Relaxed structures from a DFT study of these cases:
- the reaction Hf(NMe2)4 → C8H23HfN4* + H* (by C-H scission; Hf(NMe2)4 = tetrakis(dimethylamido)hafnium) at a full inhibitor layer of butylphosphonic acid (bound by BuPO3H2 → PC4H10O3* + ½ H2; 5.7 per nm²), less one molecule per cell, on bare Ru(0001)
- tetrakis(dimethylamido)hafnium adsorbed on a full inhibitor layer of butylphosphonic acid (bound by BuPO3H2 → PC4H10O3* + ½ H2; 5.7 per nm²), less one molecule per cell, on bare Ru(0001)
- the reaction Hf(NMe2)4 → Hf(NMe2)3* + NMe2* (Hf(NMe2)4 = tetrakis(dimethylamido)hafnium) at a full inhibitor layer of butylphosphonic acid (bound by BuPO3H2 → PC4H10O3* + ½ H2; 5.7 per nm²), less one molecule per cell, on bare Ru(0001)
- the reaction [C4H10O3P]H* + Hf(NMe2)4 → [C4H10O3P]Hf(NMe2)3* + HNMe2 (Hf(NMe2)4 = tetrakis(dimethylamido)hafnium) at a full inhibitor layer of butylphosphonic acid (bound by BuPO3H2 → PC4H10O3* + ½ H2; 5.7 per nm²), less one molecule per cell, on bare Ru(0001)
- the reaction [C4H10O3P]H* + Hf(NMe2)4 → [C4H10O3P]Hf(NMe2)3* + HNMe2 (Hf(NMe2)4 = tetrakis(dimethylamido)hafnium) at a full inhibitor layer of butylphosphonic acid (bound by BuPO3H2 → PC4H10O3* + ½ H2; 5.7 per nm²) on bare Ru(0001)
- the reaction Hf(NMe2)4 → Hf(NMe2)3* + NMe2* (Hf(NMe2)4 = tetrakis(dimethylamido)hafnium) at a full inhibitor layer of butylphosphonic acid (bound by BuPO3H2 → PC4H10O3* + ½ H2; 5.7 per nm²) on bare Ru(0001)
- tetrakis(dimethylamido)hafnium adsorbed on a full inhibitor layer of butylphosphonic acid (bound by BuPO3H2 → PC4H10O3* + ½ H2; 5.7 per nm²) on bare Ru(0001)
- the reaction Hf(NMe2)4 → C8H23HfN4* + H* (by C-H scission; Hf(NMe2)4 = tetrakis(dimethylamido)hafnium) at a full inhibitor layer of butylphosphonic acid (bound by BuPO3H2 → PC4H10O3* + ½ H2; 5.7 per nm²) on bare Ru(0001)

They can include metastable forms and reference structures, such as a clean host or a free molecule. Learned potentials proposed many of the starting structures, and made any amorphous part.

A slab (C36H90O27P9Ru100), relaxed in r2SCAN+rVV10 with the first 50 atoms held:
262
Lattice="13.485 0 0 -6.7425 11.6784 0 0 0 30" pbc="T T F"
Ru 0 1.557 6
Ru 2.697 1.557 6
Ru 5.394 1.557 6
Ru 8.091 1.557 6
Ru 10.788 1.557 6
Ru -1.349 3.893 6
Ru 1.348 3.893 6
Ru 4.045 3.893 6
Ru 6.742 3.893 6
Ru 9.439 3.893 6
Ru -2.697 6.229 6
Ru 0 6.229 6
Ru 2.697 6.229 6
Ru 5.394 6.229 6
Ru 8.091 6.229 6
Ru -4.046 8.564 6
Ru -1.349 8.564 6
Ru 1.348 8.564 6
Ru 4.045 8.564 6
Ru 6.742 8.564 6
Ru -5.394 10.9 6
Ru -2.697 10.9 6
Ru 0 10.9 6
Ru 2.697 10.9 6
Ru 5.394 10.9 6
Ru 1.348 0.779 8.126
Ru 4.045 0.779 8.126
Ru 6.742 0.779 8.126
Ru 9.439 0.779 8.126
Ru 12.136 0.779 8.126
Ru 0 3.114 8.126
Ru 2.697 3.114 8.126
Ru 5.394 3.114 8.126
Ru 8.091 3.114 8.126
Ru 10.788 3.114 8.126
Ru -1.349 5.45 8.126
Ru 1.348 5.45 8.126
Ru 4.045 5.45 8.126
Ru 6.742 5.45 8.126
Ru 9.439 5.45 8.126
Ru -2.697 7.786 8.126
Ru 0 7.786 8.126
Ru 2.697 7.786 8.126
Ru 5.394 7.786 8.126
Ru 8.091 7.786 8.126
Ru -4.046 10.121 8.126
Ru -1.349 10.121 8.126
Ru 1.348 10.121 8.126
Ru 4.045 10.121 8.126
Ru 6.742 10.121 8.126
Ru 5.399 1.552 10.241
Ru 10.787 1.555 10.244
Ru 4.039 3.897 10.25
Ru 5.393 6.231 10.248
Ru 0.004 1.563 10.258
Ru 2.699 1.559 10.252
Ru 8.091 1.561 10.257
Ru -1.35 3.889 10.268
Ru 1.343 3.899 10.264
Ru 6.754 3.892 10.252
Ru 9.429 3.892 10.272
Ru -2.702 6.226 10.267
Ru 0 6.225 10.265
Ru 2.688 6.233 10.266
Ru 8.093 6.232 10.256
Ru -4.048 8.561 10.256
Ru -1.346 8.563 10.256
Ru 1.351 8.56 10.267
Ru 4.046 8.563 10.258
Ru 6.741 8.565 10.256
Ru -5.394 10.899 10.259
Ru -2.69 10.896 10.254
Ru 0.01 10.895 10.257
Ru 2.705 10.886 10.258
Ru 5.395 10.898 10.26
Ru 9.436 0.749 12.265
Ru 1.365 0.783 12.295
Ru 4.065 0.782 12.27
Ru 6.734 0.767 12.282
Ru 12.129 0.796 12.269
Ru -0.001 3.112 12.314
Ru 2.692 3.115 12.281
Ru 5.389 3.109 12.251
Ru 8.077 3.087 12.33
Ru 10.771 3.096 12.29
Ru -1.363 5.447 12.303
Ru 6.737 5.444 12.275
Ru 1.348 5.467 12.311
Ru 4.045 5.466 12.291
Ru 9.422 5.457 12.303
Ru -2.694 7.788 12.285
Ru -0.004 7.772 12.287
Ru 2.72 7.803 12.319
Ru 5.398 7.782 12.253
Ru 8.075 7.794 12.299
Ru -4.034 10.125 12.28
Ru -1.315 10.127 12.29
Ru 1.375 10.105 12.284
Ru 4.067 10.094 12.32
Ru 6.745 10.118 12.299
O 9.305 0.595 14.317
O 12.049 0.802 14.327
O 4.074 0.792 14.373
O 2.633 3.146 14.401
O 10.682 3.102 14.377
O 5.234 3.2 14.428
O 6.641 5.269 14.352
O 1.38 5.39 14.45
O 9.45 5.399 14.445
O -0.159 7.7 14.373
O 8.138 7.933 14.391
O -3.924 10.211 14.426
O 1.53 0.637 14.485
O 7.998 2.825 14.525
O 0.083 3.268 14.492
O 4.115 5.479 14.534
O -2.611 8.057 14.511
O 4.324 10.046 14.502
O -1.118 10.095 14.461
O 6.778 0.696 14.56
H 4.328 2.826 14.601
O 3.054 7.741 14.585
H -3.29 8.804 14.602
O 6.734 10.436 14.588
H -6.044 11.246 14.585
H -0.837 4.463 14.65
O -1.537 5.224 14.656
H 3.45 6.815 14.72
H -0.171 11.417 14.756
P 8.181 1.388 14.949
P 1.42 3.921 14.909
P 5.37 4.725 14.942
P -1.168 8.654 14.95
P 5.318 11.106 14.936
P -3.85 11.677 14.889
P 10.552 4.488 14.957
H 5.5 8.479 15.085
O 1.565 9.602 15.498
H 8.245 5.779 15.594
H 1.208 6.535 15.61
O 5.896 7.773 15.644
P 7.479 7.715 15.697
P 2.288 8.363 15.843
O 7.849 6.331 16.332
H 12.416 1.762 16.444
O 1.464 7.125 16.381
C 8.523 1.163 16.706
C 1.523 3.914 16.708
H 6.624 4.179 16.744
C 10.315 4.299 16.732
C 5.561 4.429 16.702
H 7.698 9.836 16.686
C 5.246 11.362 16.724
C -3.781 11.642 16.692
H 8.551 0.072 16.815
H 9.566 1.498 16.759
H 3.411 2.071 16.83
H 9.27 3.976 16.817
C -1.252 8.589 16.751
H 5.031 3.495 16.908
H -4.383 8.819 16.943
H 4.259 9.146 16.944
H 1.664 2.872 17.002
H 10.923 3.445 17.044
H 2.436 4.462 16.967
H -2.302 8.386 16.986
C 8.009 8.836 16.976
H -3.288 10.714 16.99
H 4.177 11.38 16.962
H -4.815 11.55 17.029
H 0.053 5.455 17.051
H -0.693 7.7 17.052
H 0.246 0.888 17.177
C 12.641 0.99 17.185
H -0.538 3.818 17.207
C 3.403 8.551 17.236
H 5.668 10.495 17.241
H -1.265 10.708 17.176
H -3.502 6.354 17.291
H 4.694 1.039 17.393
C 3.606 1.154 17.39
C 0.307 4.468 17.437
H 0.288 9.952 17.388
H 5.507 6.457 17.469
H 3.768 7.553 17.48
C -0.78 9.8 17.546
H 7.552 2.862 17.632
C -2.918 5.498 17.637
H -1.869 5.791 17.582
C 7.726 1.806 17.836
C 5.237 5.451 17.781
H 6.739 1.339 17.921
H 4.157 5.457 17.967
H 2.549 10.234 18.285
H 6.424 8.534 18.414
C 7.52 8.486 18.379
H 11.062 1.474 18.522
C 2.705 9.162 18.452
C 12.15 1.421 18.564
H 7.789 7.452 18.622
H 1.71 8.725 18.583
C 3.07 1.282 18.813
H 1.981 1.409 18.761
H -0.987 2.434 18.772
H 7.054 5.245 18.87
H 2.318 5.753 18.911
C 0.498 4.555 18.953
C -1.087 9.607 19.026
H 9.42 2.247 19.055
H 3.516 3.383 19.095
H 9.136 4.942 19.14
C 5.986 5.086 19.057
C 10.203 5.189 19.085
H 0.848 6.681 19.125
H -2.159 9.41 19.149
H -5.621 10.461 19.142
C 8.489 1.683 19.155
H 5.869 4.016 19.237
H 3.231 0.335 19.343
H 8.787 0.638 19.297
H 0.95 3.623 19.314
H 10.736 4.286 19.408
H -0.483 4.621 19.435
C 1.34 5.744 19.396
H -0.58 8.701 19.381
C -5.373 9.431 19.416
H -4.28 9.366 19.368
H 5.539 0.019 19.556
C 3.675 2.428 19.604
H 4.535 9.275 19.572
H 5.514 11.163 19.551
C 12.548 0.522 19.725
H 4.752 2.293 19.723
H -3.491 7.248 19.722
C 3.502 8.943 19.731
H 0.389 10.985 19.801
H 0.143 0.543 19.893
H 3.559 7.868 19.923
C -0.683 10.794 19.881
C -2.964 6.34 20.026
H -1.894 6.568 20.018
H 5.677 6.931 20.157
H 7.599 3.264 20.344
C 5.548 5.856 20.291
C 7.76 2.186 20.392
H 6.787 1.707 20.513
H 1.501 5.739 20.476
H 4.493 5.672 20.511
H 3.238 2.505 20.602
H 12.067 0.846 20.651
C 7.643 9.141 20.833
H 2.889 10.735 20.789
H 6.558 9.246 20.919
C 2.909 9.652 20.938
H -0.916 10.637 20.937
H -3.251 6.115 21.056
H 7.899 8.12 21.128
H 1.882 9.323 21.117
H 6.127 5.559 21.169
H 8.341 1.981 21.294
H -5.385 9.823 21.552
H 3.487 9.453 21.844

A slab (C40H104HfN4O24P8Ru100), relaxed in r2SCAN+rVV10 with the first 50 atoms held:
281
Lattice="13.485 0 0 -6.7425 11.6784 0 0 0 35" pbc="T T F"
Ru 0 1.557 6
Ru 2.697 1.557 6
Ru 5.394 1.557 6
Ru 8.091 1.557 6
Ru 10.788 1.557 6
Ru -1.349 3.893 6
Ru 1.348 3.893 6
Ru 4.045 3.893 6
Ru 6.742 3.893 6
Ru 9.439 3.893 6
Ru -2.697 6.229 6
Ru 0 6.229 6
Ru 2.697 6.229 6
Ru 5.394 6.229 6
Ru 8.091 6.229 6
Ru -4.046 8.564 6
Ru -1.349 8.564 6
Ru 1.348 8.564 6
Ru 4.045 8.564 6
Ru 6.742 8.564 6
Ru -5.394 10.9 6
Ru -2.697 10.9 6
Ru 0 10.9 6
Ru 2.697 10.9 6
Ru 5.394 10.9 6
Ru 1.348 0.779 8.126
Ru 4.045 0.779 8.126
Ru 6.742 0.779 8.126
Ru 9.439 0.779 8.126
Ru 12.136 0.779 8.126
Ru 0 3.114 8.126
Ru 2.697 3.114 8.126
Ru 5.394 3.114 8.126
Ru 8.091 3.114 8.126
Ru 10.788 3.114 8.126
Ru -1.349 5.45 8.126
Ru 1.348 5.45 8.126
Ru 4.045 5.45 8.126
Ru 6.742 5.45 8.126
Ru 9.439 5.45 8.126
Ru -2.697 7.786 8.126
Ru 0 7.786 8.126
Ru 2.697 7.786 8.126
Ru 5.394 7.786 8.126
Ru 8.091 7.786 8.126
Ru -4.046 10.121 8.126
Ru -1.349 10.121 8.126
Ru 1.348 10.121 8.126
Ru 4.045 10.121 8.126
Ru 6.742 10.121 8.126
Ru 5.403 1.552 10.249
Ru 10.78 1.551 10.24
Ru 0 6.226 10.237
Ru 0.004 1.563 10.255
Ru 2.702 1.561 10.26
Ru 8.098 1.558 10.264
Ru -1.354 3.892 10.253
Ru 1.343 3.896 10.259
Ru 4.044 3.891 10.257
Ru 6.746 3.896 10.263
Ru 9.434 3.899 10.255
Ru -2.704 6.225 10.253
Ru 2.697 6.228 10.255
Ru 5.398 6.23 10.251
Ru 8.091 6.233 10.252
Ru -4.054 8.563 10.262
Ru -1.35 8.562 10.253
Ru 1.351 8.562 10.277
Ru 4.047 8.572 10.256
Ru 6.743 8.566 10.264
Ru -5.397 10.9 10.264
Ru -2.693 10.896 10.256
Ru 0.021 10.887 10.275
Ru 2.697 10.888 10.284
Ru 5.394 10.9 10.265
Ru 1.364 0.79 12.294
Ru 4.071 0.779 12.278
Ru 6.755 0.766 12.286
Ru 9.438 0.772 12.31
Ru 12.125 0.818 12.264
Ru -0.043 3.131 12.296
Ru 2.683 3.129 12.291
Ru 5.382 3.109 12.277
Ru 8.112 3.137 12.301
Ru 10.771 3.151 12.267
Ru -1.392 5.432 12.265
Ru 4.045 5.447 12.292
Ru 9.468 5.438 12.272
Ru 1.335 5.465 12.286
Ru 6.749 5.454 12.311
Ru -0.032 7.746 12.281
Ru -2.72 7.76 12.288
Ru 2.743 7.778 12.289
Ru 5.398 7.793 12.254
Ru 8.076 7.783 12.319
Ru -4.047 10.128 12.288
Ru -1.325 10.115 12.284
Ru 4.076 10.117 12.328
Ru 6.739 10.123 12.311
Ru 1.373 10.063 12.365
O 12.023 0.937 14.326
O 4.133 0.738 14.387
O 9.289 0.744 14.447
O 8.223 3.09 14.428
O 5.289 3.153 14.379
O -0.19 3.326 14.448
O 6.594 5.324 14.441
O 1.277 5.431 14.425
O -0.365 7.555 14.363
O 8.089 7.936 14.436
O -1.236 10.009 14.372
O -4.002 10.213 14.443
O 6.799 0.953 14.512
O 4.078 5.389 14.494
O 3.265 7.719 14.492
O 4.29 10.192 14.524
O 1.63 0.749 14.554
H 2.055 2.169 14.623
O 2.337 3.154 14.564
O -2.755 7.97 14.573
H -3.451 8.683 14.644
H 6.017 1.548 14.657
H 3.581 6.752 14.697
O 1.548 9.53 14.667
O 6.689 10.559 14.707
H -6.101 11.3 14.682
P 8.199 1.663 14.931
P 5.325 4.585 14.916
P -1.303 8.603 14.913
P -3.793 11.646 14.922
P 1.045 4.028 14.955
P 5.261 11.259 14.978
H 5.58 8.534 15.075
H 1.186 6.661 15.461
P 2.271 8.5 15.466
H 7.474 5.673 15.599
P 7.489 7.72 15.774
O 5.911 7.925 15.765
O 1.48 7.325 16.153
O 7.762 6.3 16.36
H -0.903 1.937 16.516
C 8.133 1.711 16.723
C 1.1 4.106 16.748
C 5.411 4.385 16.712
C -1.234 8.724 16.713
H -1.033 10.877 16.697
C -3.719 11.63 16.72
C 5.154 11.6 16.749
H 3.17 2.105 16.844
H -0.335 5.731 16.843
H 4.143 8.999 16.833
H -5.63 9.799 16.758
H 2.927 10.262 16.836
H 10.845 0.166 16.931
H 4.874 3.457 16.917
H 8.767 3.763 16.855
H 6.467 4.174 16.912
C 3.074 9.186 16.926
H 7.082 1.873 16.992
H 2.058 4.595 16.962
H -4.279 8.703 17.029
H 0.448 10.045 17.007
H -3.137 10.763 17.037
H 8.397 0.717 17.101
H 0.332 0.852 17.109
H 10.053 2.62 17.134
H 1.174 3.085 17.134
H -0.686 7.858 17.088
H -2.262 8.625 17.079
C 8.116 8.785 17.055
H -4.738 11.457 17.07
C 12.754 1.103 17.203
H 4.646 1.259 17.239
H 5.098 6.476 17.239
C -0.619 10.022 17.239
C 8.993 2.809 17.341
H 5.378 10.691 17.313
C 3.558 1.222 17.364
C -0.035 4.865 17.44
H -0.921 4.226 17.511
C 4.922 5.485 17.657
H 3.837 5.398 17.785
H 1.491 8.728 18.342
C 2.581 8.688 18.284
H 2.85 7.636 18.412
C 7.583 8.459 18.448
H 6.511 8.689 18.488
C 12.447 1.527 18.639
H 7.674 7.387 18.636
H 11.393 1.82 18.697
H 1.286 5.984 18.686
C -0.847 10.172 18.738
H 6.204 0.638 18.798
C 3.184 1.285 18.84
C 8.747 2.93 18.839
C 0.417 5.331 18.823
H 2.09 1.314 18.924
H -0.46 2.429 18.873
H 6.666 5.631 18.889
H -1.927 10.189 18.933
H 7.671 3.071 19.001
H 9.272 5.025 18.967
C 5.61 5.375 19.017
H 3.449 3.416 19.112
H -1.052 6.912 19.057
H 3.017 10.577 19.225
H 0.89 11.377 19.207
H 3.499 0.357 19.333
H 9.003 1.987 19.339
H 5.597 4.336 19.35
H -0.471 9.282 19.258
H -5.167 10.285 19.33
C -0.197 11.419 19.318
H 10.591 3.924 19.359
H 0.775 4.465 19.396
H 4.265 9.37 19.434
C 3.177 9.509 19.422
H 4.88 2.446 19.472
C 9.515 4.082 19.465
H 5.416 11.235 19.518
C 3.791 2.476 19.554
C -0.65 6.067 19.622
H -4.122 8.899 19.563
C -5.173 9.213 19.553
H 0.302 0.2 19.712
C 12.729 0.469 19.696
H 4.978 7.3 19.798
H -1.487 5.415 19.87
C 4.972 6.247 20.086
H 3.929 5.955 20.248
H -0.42 11.547 20.379
H 9.295 4.188 20.53
H 3.547 2.481 20.617
H -0.243 6.459 20.557
H 12.468 0.829 20.694
C 2.594 9.145 20.78
H 1.519 9.347 20.806
C 7.678 8.963 20.915
H 6.637 9.297 20.925
H 6.814 2.671 21.048
H 5.494 6.162 21.043
H 2.737 8.084 20.996
H 7.685 7.897 21.154
H 1.54 1.717 21.346
H -2.368 10.703 21.274
H 3.059 9.718 21.585
H 8.023 0.637 21.746
H -1.243 9.391 21.655
H -5.283 9.488 21.715
H 1.976 0.073 21.833
H -2.991 9.144 21.823
C -2.182 9.874 21.97
C 6.453 2.758 22.084
H 5.492 3.278 22.054
C 1.788 1.081 22.21
H 2.625 3.639 22.498
H 7.168 3.4 22.622
N 6.323 1.461 22.712
C 7.593 0.763 22.752
H 0.888 1.041 22.844
N 2.935 1.582 22.928
H 0.733 11.443 23.186
N -2.126 10.347 23.338
H 8.337 1.307 23.355
C 2.743 2.955 23.355
Hf 4.649 0.685 23.585
H 3.602 3.308 23.939
H 1.851 3.067 23.989
H -1.026 8.7 24.084
H -2.783 8.543 24.22
C -1.953 9.263 24.278
H -1.907 9.649 25.297
N 4.839 1.016 25.578
H 6.896 1.406 25.661
H 2.772 0.727 25.84
C 6.029 1.363 26.322
C 3.663 0.973 26.425
H 5.931 2.345 26.811
H 3.48 1.939 26.92
H 6.24 0.629 27.114
H 3.76 0.214 27.216

A slab (C32H80O24P8Ru100), relaxed in r2SCAN+rVV10 with the first 50 atoms held:
244
Lattice="13.485 0 0 -6.7425 11.6784 0 0 0 30" pbc="T T F"
Ru 0 1.557 6
Ru 2.697 1.557 6
Ru 5.394 1.557 6
Ru 8.091 1.557 6
Ru 10.788 1.557 6
Ru -1.349 3.893 6
Ru 1.348 3.893 6
Ru 4.045 3.893 6
Ru 6.742 3.893 6
Ru 9.439 3.893 6
Ru -2.697 6.229 6
Ru 0 6.229 6
Ru 2.697 6.229 6
Ru 5.394 6.229 6
Ru 8.091 6.229 6
Ru -4.046 8.564 6
Ru -1.349 8.564 6
Ru 1.348 8.564 6
Ru 4.045 8.564 6
Ru 6.742 8.564 6
Ru -5.394 10.9 6
Ru -2.697 10.9 6
Ru 0 10.9 6
Ru 2.697 10.9 6
Ru 5.394 10.9 6
Ru 1.348 0.779 8.126
Ru 4.045 0.779 8.126
Ru 6.742 0.779 8.126
Ru 9.439 0.779 8.126
Ru 12.136 0.779 8.126
Ru 0 3.114 8.126
Ru 2.697 3.114 8.126
Ru 5.394 3.114 8.126
Ru 8.091 3.114 8.126
Ru 10.788 3.114 8.126
Ru -1.349 5.45 8.126
Ru 1.348 5.45 8.126
Ru 4.045 5.45 8.126
Ru 6.742 5.45 8.126
Ru 9.439 5.45 8.126
Ru -2.697 7.786 8.126
Ru 0 7.786 8.126
Ru 2.697 7.786 8.126
Ru 5.394 7.786 8.126
Ru 8.091 7.786 8.126
Ru -4.046 10.121 8.126
Ru -1.349 10.121 8.126
Ru 1.348 10.121 8.126
Ru 4.045 10.121 8.126
Ru 6.742 10.121 8.126
Ru 5.403 1.552 10.249
Ru 10.779 1.551 10.241
Ru 0 6.226 10.237
Ru 0.004 1.563 10.255
Ru 2.702 1.561 10.26
Ru 8.099 1.558 10.265
Ru -1.354 3.891 10.253
Ru 1.342 3.896 10.259
Ru 4.044 3.891 10.256
Ru 6.747 3.896 10.263
Ru 9.433 3.898 10.256
Ru -2.704 6.225 10.253
Ru 2.696 6.228 10.254
Ru 5.398 6.23 10.251
Ru 8.091 6.233 10.251
Ru -4.054 8.563 10.263
Ru -1.35 8.563 10.254
Ru 1.35 8.562 10.277
Ru 4.047 8.572 10.255
Ru 6.744 8.566 10.264
Ru -5.397 10.9 10.264
Ru -2.693 10.896 10.257
Ru 0.02 10.887 10.275
Ru 2.697 10.889 10.285
Ru 5.394 10.9 10.265
Ru 1.365 0.791 12.295
Ru 4.071 0.779 12.278
Ru 6.754 0.765 12.285
Ru 9.437 0.773 12.313
Ru 12.125 0.818 12.264
Ru -0.043 3.131 12.295
Ru 2.683 3.129 12.29
Ru 5.382 3.108 12.276
Ru 8.111 3.136 12.305
Ru 10.771 3.15 12.268
Ru -1.392 5.432 12.265
Ru 4.045 5.447 12.29
Ru 9.467 5.437 12.272
Ru 1.335 5.466 12.284
Ru 6.75 5.453 12.311
Ru -0.033 7.747 12.281
Ru -2.721 7.761 12.289
Ru 2.743 7.778 12.287
Ru 5.398 7.794 12.254
Ru 8.075 7.783 12.318
Ru -4.047 10.129 12.291
Ru -1.326 10.115 12.287
Ru 4.076 10.117 12.328
Ru 6.739 10.123 12.311
Ru 1.373 10.062 12.366
O 12.022 0.938 14.327
O 4.136 0.743 14.39
O 8.21 3.081 14.437
O 5.287 3.153 14.374
O -0.189 3.328 14.446
O 6.59 5.325 14.44
O 1.276 5.435 14.423
O -0.367 7.556 14.364
O 8.086 7.927 14.432
O -1.236 10.011 14.38
O 9.286 0.743 14.453
O 6.796 0.936 14.509
O 4.076 5.389 14.489
O 3.262 7.72 14.489
O -4 10.219 14.451
O 4.294 10.19 14.525
O 1.633 0.753 14.557
H 2.057 2.174 14.625
O 2.339 3.158 14.566
O -2.756 7.973 14.573
H -3.451 8.688 14.644
H 6.003 1.512 14.662
H 3.577 6.756 14.695
O 1.546 9.532 14.66
O 6.692 10.561 14.705
H -6.098 11.301 14.682
P 8.189 1.654 14.937
P 5.321 4.583 14.91
P -1.305 8.604 14.916
P -3.789 11.653 14.927
P 1.045 4.031 14.952
P 5.263 11.26 14.979
H 5.579 8.545 15.077
H 1.184 6.664 15.46
P 2.269 8.504 15.461
H 7.465 5.671 15.606
P 7.486 7.718 15.771
O 5.909 7.93 15.763
O 1.479 7.33 16.15
O 7.751 6.299 16.365
H -0.906 1.938 16.513
C 8.112 1.691 16.732
C 1.092 4.115 16.745
C 5.401 4.379 16.705
C -1.238 8.709 16.719
H -5.603 9.8 16.723
H -1.047 10.864 16.749
C -3.716 11.64 16.727
C 5.158 11.6 16.75
H -0.364 5.723 16.813
H 4.143 9.02 16.816
H 2.913 10.269 16.831
H 10.849 0.162 16.933
H 3.179 2.115 16.852
H 4.854 3.457 16.907
H 8.716 3.749 16.882
H 6.454 4.155 16.907
C 3.072 9.194 16.917
H 7.059 1.839 16.998
H 2.045 4.612 16.964
H -4.267 8.691 16.997
C 8.13 8.789 17.036
H 0.437 10.031 17.046
H -3.134 10.774 17.044
H 8.386 0.698 17.104
H 0.333 0.859 17.107
H 10.02 2.623 17.137
H 1.168 3.096 17.136
H -0.687 7.842 17.083
H -2.267 8.599 17.081
H -4.737 11.462 17.071
C 12.754 1.107 17.201
H 5.104 6.474 17.227
H 4.641 1.265 17.29
C -0.631 9.999 17.273
H 5.386 10.692 17.314
C 3.55 1.233 17.383
C 8.959 2.794 17.356
C -0.055 4.87 17.423
H -0.934 4.221 17.497
C 4.926 5.485 17.65
H 3.841 5.405 17.788
H 1.508 8.719 18.349
C 2.598 8.687 18.278
H 2.876 7.637 18.398
C 7.615 8.501 18.443
H 6.551 8.763 18.502
C 12.447 1.534 18.636
H 11.388 1.809 18.697
H 1.232 6.039 18.654
H 7.682 7.432 18.657
C 3.131 1.296 18.849
C 0.387 5.358 18.801
C -0.866 10.112 18.776
H 6.155 0.579 18.927
H 2.036 1.321 18.891
H -0.476 2.448 18.861
C 8.735 2.9 18.859
H 6.69 5.593 18.852
H 7.662 3.022 19.048
H 9.234 5.002 18.98
C 5.627 5.376 19.001
H -1.153 6.872 19.025
H -1.946 10.124 18.966
H 3.41 3.428 19.109
H -5.071 10.334 19.237
H 3.019 10.576 19.223
H 9.021 1.959 19.347
H 10.577 3.92 19.331
H -0.49 9.209 19.272
H 0.862 11.323 19.273
H 3.432 0.369 19.351
H 5.581 4.343 19.352
H 0.776 4.508 19.376
H 4.291 9.39 19.401
C 3.201 9.509 19.41
C -0.223 11.342 19.398
C 9.503 4.061 19.469
H -4.047 8.936 19.484
C -5.091 9.272 19.502
H 5.445 11.249 19.538
H 4.787 2.448 19.615
C 3.696 2.491 19.593
C -0.701 6.061 19.601
H 0.327 0.228 19.708
C 12.752 0.489 19.701
H 5.069 7.335 19.745
H -1.502 5.375 19.878
C 5.035 6.29 20.06
H 3.987 6.035 20.246
H 9.312 4.165 20.539
H -0.298 6.491 20.521
H -0.433 11.41 20.468
H 3.345 2.528 20.627
H 12.497 0.857 20.697
C 2.649 9.125 20.775
H 1.57 9.297 20.817
C 7.816 9.095 20.897
H 6.781 9.445 20.937
H 5.57 6.213 21.01
H 2.824 8.068 20.984
H 7.817 8.042 21.189
H -5.099 9.651 21.643
H 3.112 9.706 21.575
